Relaxed structures: Fm-3m Au(111) on Pnma Ba3GeO(010)

15 cells of Au(111) on 2 of Ba3GeO(010), with [13-4] along [101]; the film is strained by +3.3% and +0.4% in the plane and −2.5% along its normal. The learned potential PET-MAD placed the film on the substrate, for up to three pairs of terminations. DFT then relaxed up to 6 Å on each side of the interface, with the rest of the substrate held and the rest of the film rigid, and the same atoms of each slab alone.

The interface (Au75Ba60Ge20O20), relaxed in r2SCAN+rVV10:
175
Lattice="7.5074 7.5859 0 -7.5074 7.5859 0 0 0 51.84" pbc="T T F"
O -3.362 3.684 6.662
Ba -2.309 9.255 6.724
Ba 5.199 9.255 6.724
O -3.362 11.27 6.662
Ba -1.814 5.381 6.832
Ba -1.814 12.967 6.832
Ba 2.91 3.92 8.802
Ba 2.91 11.506 8.802
Ge -0.3 3.423 8.96
Ba -6.844 7.733 8.982
Ba 0.664 7.733 8.982
Ge -0.3 11.009 8.96
Ge -3.646 7.307 9.059
Ge 3.862 7.307 9.059
Ba -1.664 5.399 11.19
Ba -2.174 9.232 11.214
Ba 5.333 9.232 11.214
Ba -1.664 12.985 11.19
O -7.45 7.572 11.544
O 0.057 7.572 11.544
O 3.684 3.782 11.639
O 3.684 11.368 11.639
Ba 1.61 2.164 12.035
Ba -5.364 5.957 12.035
Ba 2.143 5.957 12.035
Ba 1.61 9.75 12.035
Ba -3.212 3.687 14.307
Ge 0.071 4.029 14.307
Ba -0.542 7.48 14.307
Ba 6.965 7.48 14.307
Ge -3.825 7.822 14.307
Ge 3.682 7.822 14.307
Ba -3.212 11.273 14.307
Ge 0.071 11.615 14.307
Ba 1.61 2.164 16.58
Ba -5.364 5.957 16.58
Ba 2.143 5.957 16.58
Ba 1.61 9.75 16.58
O 0 0 16.983
O -3.754 3.793 16.983
O 3.754 3.793 16.983
O 0 7.586 16.983
Ba -1.611 5.422 17.385
Ba -2.143 9.215 17.385
Ba 5.364 9.215 17.385
Ba -1.611 13.008 17.385
Ge -0.071 3.557 19.658
Ba 3.212 3.899 19.658
Ge -3.683 7.35 19.658
Ge 3.825 7.35 19.658
Ba -6.965 7.692 19.658
Ba 0.542 7.692 19.658
Ge -0.071 11.143 19.658
Ba 3.212 11.485 19.658
Ba -1.611 5.422 21.93
Ba -2.143 9.215 21.93
Ba 5.364 9.215 21.93
Ba -1.611 13.008 21.93
O 0 0 22.333
O -3.754 3.793 22.333
O 3.754 3.793 22.333
O 0 7.586 22.333
Ba 1.61 2.164 22.735
Ba -5.364 5.957 22.735
Ba 2.143 5.957 22.735
Ba 1.61 9.75 22.735
Ba -3.212 3.687 25.008
Ge 0.071 4.029 25.008
Ba -0.542 7.48 25.008
Ba 6.965 7.48 25.008
Ge -3.825 7.822 25.008
Ge 3.682 7.822 25.008
Ba -3.212 11.273 25.008
Ge 0.071 11.615 25.008
Ba 1.61 2.164 27.281
Ba -5.364 5.957 27.281
Ba 2.143 5.957 27.281
Ba 1.61 9.75 27.281
O -3.745 3.833 27.574
O 3.772 3.827 27.565
O -0.039 0.044 27.728
O -0.015 7.627 27.708
Ba -1.717 5.555 27.942
Ba -2.114 9.38 28.015
Ba -1.698 13.108 28.016
Ba 5.342 9.351 28.062
Ge 0.024 3.717 29.88
Ge -3.901 7.503 29.906
Ge 3.655 7.36 29.993
Ge 0.086 11.221 29.959
Ba 0.301 7.642 30.322
Ba -7.204 7.691 30.339
Ba 3.315 3.889 30.532
Ba 3.397 11.671 30.515
O 4.438 10.667 32.409
O -3.113 10.609 32.481
Ba -1.151 11.786 33.033
Ba -0.924 3.777 33.068
Ba -3.65 8.414 33.121
Ba 3.377 8.692 33.088
Au 6.897 7.855 35.721
Au 1.008 2.717 35.808
Au -3.524 5.326 35.844
Au 2.386 5.262 35.817
Au 1.012 7.803 35.784
Au 0.899 12.848 35.809
Au -2.175 2.708 35.926
Au -0.537 5.317 35.903
Au -5.241 7.744 35.896
Au -1.978 7.787 35.887
Au -0.53 10.26 35.865
Au -3.515 10.371 35.907
Au 2.37 10.4 35.864
Au -2.075 12.884 35.939
Au 3.992 7.727 35.996
Au 0.902 1.064 38.216
Au -0.557 3.584 38.184
Au 2.42 3.562 38.198
Au -5.077 6.096 38.203
Au -2.076 6.1 38.221
Au 0.95 6.119 38.21
Au 3.905 6.059 38.249
Au -3.589 8.612 38.17
Au -0.543 8.616 38.23
Au 5.468 8.627 38.239
Au 2.426 8.651 38.201
Au -2.039 11.145 38.219
Au 0.911 11.188 38.218
Au 3.911 11.171 38.21
Au -0.543 13.72 38.193
Au -0.571 1.882 40.497
Au -2.072 4.41 40.497
Au 0.931 4.41 40.497
Au 3.934 4.41 40.497
Au -6.577 6.939 40.497
Au -3.574 6.939 40.497
Au -0.571 6.939 40.497
Au 2.432 6.939 40.497
Au 5.435 6.939 40.497
Au -5.075 9.468 40.497
Au -2.072 9.468 40.497
Au 0.931 9.468 40.497
Au 3.934 9.468 40.497
Au -0.571 11.996 40.497
Au 2.432 11.996 40.497
Au -2.071 2.712 42.802
Au 0.932 2.712 42.802
Au -3.572 5.24 42.802
Au -0.569 5.24 42.802
Au 2.433 5.24 42.802
Au -5.074 7.769 42.802
Au -2.071 7.769 42.802
Au 0.932 7.769 42.802
Au 3.935 7.769 42.802
Au 6.938 7.769 42.802
Au -3.572 10.298 42.802
Au -0.569 10.298 42.802
Au 2.433 10.298 42.802
Au -2.071 12.826 42.802
Au 0.932 12.826 42.802
Au 0.934 1.02 45.16
Au -0.568 3.549 45.16
Au 2.435 3.549 45.16
Au -5.072 6.078 45.16
Au -2.069 6.078 45.16
Au 0.934 6.078 45.16
Au 3.937 6.078 45.16
Au -3.571 8.606 45.16
Au -0.568 8.606 45.16
Au 2.435 8.606 45.16
Au 5.438 8.606 45.16
Au -2.069 11.135 45.16
Au 0.934 11.135 45.16
Au 3.937 11.135 45.16
Au -0.568 13.664 45.16

The strained slab of Fm-3m Au(111) alone (Au75), relaxed in r2SCAN+rVV10:
75
Lattice="7.5074 7.5859 0 -7.5074 7.5859 0 0 0 22.4" pbc="T T F"
Au -2.076 2.705 6.607
Au 0.927 2.705 6.607
Au -3.578 5.234 6.607
Au -0.576 5.234 6.607
Au 2.427 5.234 6.607
Au -5.08 7.762 6.607
Au -2.076 7.763 6.607
Au 0.927 7.763 6.607
Au 3.93 7.762 6.607
Au 6.933 7.762 6.607
Au -3.578 10.291 6.607
Au -0.575 10.291 6.607
Au 2.429 10.291 6.607
Au -2.076 12.819 6.607
Au 0.927 12.819 6.607
Au 0.927 1.014 8.918
Au -0.574 3.543 8.918
Au 2.429 3.542 8.918
Au -5.079 6.071 8.918
Au -2.076 6.072 8.918
Au 0.927 6.071 8.918
Au 3.93 6.071 8.918
Au -3.578 8.6 8.918
Au -0.574 8.6 8.918
Au 2.429 8.6 8.918
Au 5.432 8.6 8.918
Au -2.076 11.128 8.918
Au 0.927 11.128 8.918
Au 3.93 11.129 8.918
Au -0.574 13.657 8.918
Au -0.574 1.857 11.2
Au -2.075 4.386 11.2
Au 0.928 4.386 11.2
Au 3.931 4.386 11.2
Au -6.58 6.914 11.2
Au -3.577 6.914 11.2
Au -0.574 6.914 11.2
Au 2.429 6.914 11.2
Au 5.432 6.914 11.2
Au -5.078 9.443 11.2
Au -2.075 9.443 11.2
Au 0.928 9.443 11.2
Au 3.931 9.443 11.2
Au -0.574 11.972 11.2
Au 2.429 11.972 11.2
Au -2.074 2.687 13.504
Au 0.929 2.687 13.504
Au -3.576 5.216 13.504
Au -0.573 5.216 13.504
Au 2.43 5.216 13.504
Au -5.077 7.744 13.504
Au -2.074 7.744 13.504
Au 0.929 7.744 13.504
Au 3.932 7.744 13.504
Au 6.935 7.744 13.504
Au -3.576 10.273 13.504
Au -0.573 10.273 13.504
Au 2.43 10.273 13.504
Au -2.074 12.802 13.504
Au 0.929 12.802 13.504
Au 0.931 0.996 15.862
Au -0.571 3.524 15.862
Au 2.432 3.524 15.862
Au -5.075 6.053 15.862
Au -2.072 6.053 15.862
Au 0.931 6.053 15.862
Au 3.934 6.053 15.862
Au -3.574 8.582 15.862
Au -0.571 8.582 15.862
Au 2.432 8.582 15.862
Au 5.435 8.582 15.862
Au -2.072 11.11 15.862
Au 0.931 11.11 15.862
Au 3.934 11.11 15.862
Au -0.571 13.639 15.862
